Relaxed crystal structures

MgZrCu4 (F-43m), relaxed in r2SCAN:
{"group": "F-43m", "cell": {"a": 7.004}, "sites": [["Mg", "4a", 0, 0, 0], ["Cu", "16e", 0.6254, 0.6254, 0.6254], ["Zr", "4c", 0.25, 0.25, 0.25]]}
